Relaxed surfaces of Al (P-3m1)

Miller indices refer to the conventional cell with roughly a = 5.6 Å, c = 27.5 Å. A slab's termination, or an adsorbate's site, needn't be the most stable one. Unless it was free, the lattice is the bulk crystal's, which may come from another functional.

A (01-18) slab (Al180), relaxed in r2SCAN with the first 69 atoms held:
180
Lattice="5.6262 0 0 0 47.5961 0 0 0 25.2086" pbc="T T F"
Al 1.409 34.818 10.492
Al 4.217 34.818 10.492
Al 0 15.8 10.733
Al 2.813 15.816 10.721
Al 0 3.846 10.822
Al 2.813 3.846 10.822
Al 2.813 27.644 10.822
Al 0 39.488 10.91
Al 2.813 39.473 10.922
Al 1.409 20.47 11.152
Al 4.217 20.47 11.152
Al 1.406 8.498 11.259
Al 4.22 8.498 11.259
Al 1.404 44.134 11.347
Al 4.222 44.134 11.347
Al 1.441 32.151 11.43
Al 4.185 32.151 11.43
Al 0 25.157 11.541
Al 2.813 25.083 11.577
Al 0 13.145 11.702
Al 2.813 13.152 11.696
Al 0 1.188 11.786
Al 2.813 1.19 11.783
Al 0 36.847 11.84
Al 2.813 36.81 11.887
Al 1.412 17.803 12.136
Al 4.215 17.803 12.136
Al 1.407 5.841 12.22
Al 4.22 5.841 12.22
Al 1.401 41.476 12.303
Al 4.225 41.476 12.303
Al 2.813 22.432 12.599
Al 0 22.469 12.552
Al 0 10.493 12.657
Al 2.813 10.495 12.654
Al 0 46.127 12.743
Al 2.813 46.134 12.737
Al 2.813 34.122 12.898
Al 0 34.196 12.863
Al 1.372 27.128 13.009
Al 4.254 27.128 13.009
Al 1.409 15.145 13.092
Al 4.218 15.145 13.092
Al 1.407 3.185 13.18
Al 4.22 3.185 13.18
Al 1.404 38.809 13.288
Al 4.222 38.809 13.288
Al 0 19.806 13.517
Al 2.813 19.791 13.529
Al 0 7.837 13.618
Al 2.813 7.837 13.618
Al 0 31.635 13.618
Al 0 43.463 13.718
Al 2.813 43.479 13.706
Al 1.404 24.461 13.948
Al 4.222 24.461 13.948
Al 1.409 0.529 14.143
Al 4.218 0.529 14.143
Al 1.407 12.488 14.055
Al 4.22 12.488 14.055
Al 1.372 36.142 14.226
Al 4.254 36.142 14.226
Al 2.813 29.147 14.337
Al 0 29.073 14.373
Al 0 17.143 14.492
Al 2.813 17.136 14.498
Al 0 5.18 14.579
Al 2.813 5.178 14.582
Al 2.813 40.837 14.636
Al 0 14.412 7.009
Al 2.813 14.42 7.01
Al 0 38.009 7.154
Al 2.813 37.997 7.178
Al 1.408 7.094 7.491
Al 4.219 7.094 7.491
Al 1.414 19.069 7.451
Al 4.212 19.069 7.451
Al 1.406 42.741 7.581
Al 4.22 42.741 7.581
Al 0 11.777 7.909
Al 2.813 11.781 7.907
Al 0.002 23.687 7.904
Al 0 47.412 8.01
Al 2.813 47.407 8.013
Al 0 35.332 8.125
Al 2.813 35.346 8.098
Al 2.823 27.974 8.235
Al 1.403 16.432 8.305
Al 4.223 16.432 8.305
Al 1.405 4.472 8.437
Al 4.221 4.472 8.437
Al 1.404 40.074 8.476
Al 4.221 40.074 8.476
Al 0 21.127 8.66
Al 0 9.115 8.815
Al 2.813 9.117 8.813
Al 2.813 21.07 8.783
Al 0 44.776 8.905
Al 2.813 44.767 8.919
Al 2.814 32.703 9.002
Al 1.453 25.66 9.095
Al 4.176 25.657 9.096
Al 0.001 32.654 9.074
Al 1.406 1.835 9.329
Al 4.22 1.835 9.329
Al 1.444 30.233 9.308
Al 4.191 30.234 9.312
Al 1.405 13.783 9.363
Al 4.221 13.783 9.363
Al 1.402 37.417 9.526
Al 4.224 37.417 9.526
Al 0 27.858 9.592
Al 2.813 18.444 9.804
Al 0 18.455 9.805
Al 0 6.475 9.877
Al 2.813 6.474 9.875
Al 0 42.127 9.946
Al 2.813 42.118 9.947
Al 1.426 23.098 10.168
Al 4.2 23.098 10.168
Al 1.408 11.141 10.277
Al 4.218 11.141 10.277
Al 1.405 46.783 10.387
Al 4.222 46.783 10.387
Al 0.015 29.526 11.699
Al 2.825 29.979 11.884
Al 0 40.816 14.654
Al 1.408 21.806 14.95
Al 4.219 21.806 14.95
Al 1.409 9.85 15
Al 4.218 9.85 15
Al 1.406 45.477 15.093
Al 4.22 45.477 15.093
Al 1.4 33.559 15.224
Al 4.228 33.561 15.225
Al 2.814 26.487 15.311
Al 0 14.512 15.423
Al 2.813 14.506 15.427
Al 0 26.441 15.363
Al 0 2.556 15.524
Al 2.813 2.555 15.525
Al 0 38.164 15.641
Al 2.813 38.098 15.76
Al 1.407 19.169 15.853
Al 4.22 19.169 15.853
Al 1.425 30.963 15.921
Al 4.199 30.965 15.919
Al 1.405 7.206 16.058
Al 4.222 7.206 16.058
Al 1.405 42.813 16.142
Al 4.221 42.813 16.142
Al 0.001 23.816 16.416
Al 2.814 23.83 16.371
Al 0 11.856 16.482
Al 2.813 11.852 16.486
Al 2.813 35.516 16.473
Al 0 47.51 16.569
Al 2.813 47.506 16.573
Al 1.417 28.418 16.784
Al 4.21 28.419 16.783
Al 1.406 16.512 16.91
Al 4.22 16.512 16.91
Al 1.406 4.57 16.953
Al 4.22 4.57 16.953
Al 1.402 40.166 17.012
Al 4.224 40.166 17.012
Al 0 21.168 17.329
Al 2.813 21.166 17.323
Al 0 9.233 17.375
Al 2.813 9.231 17.377
Al 0 44.851 17.454
Al 2.813 44.853 17.452
Al 1.397 25.835 17.724
Al 4.231 25.836 17.725
Al 1.409 13.881 17.778
Al 4.218 13.881 17.778
Al 1.407 1.926 17.9
Al 4.22 1.926 17.9
Al 0 18.537 18.212
Al 2.814 18.527 18.213
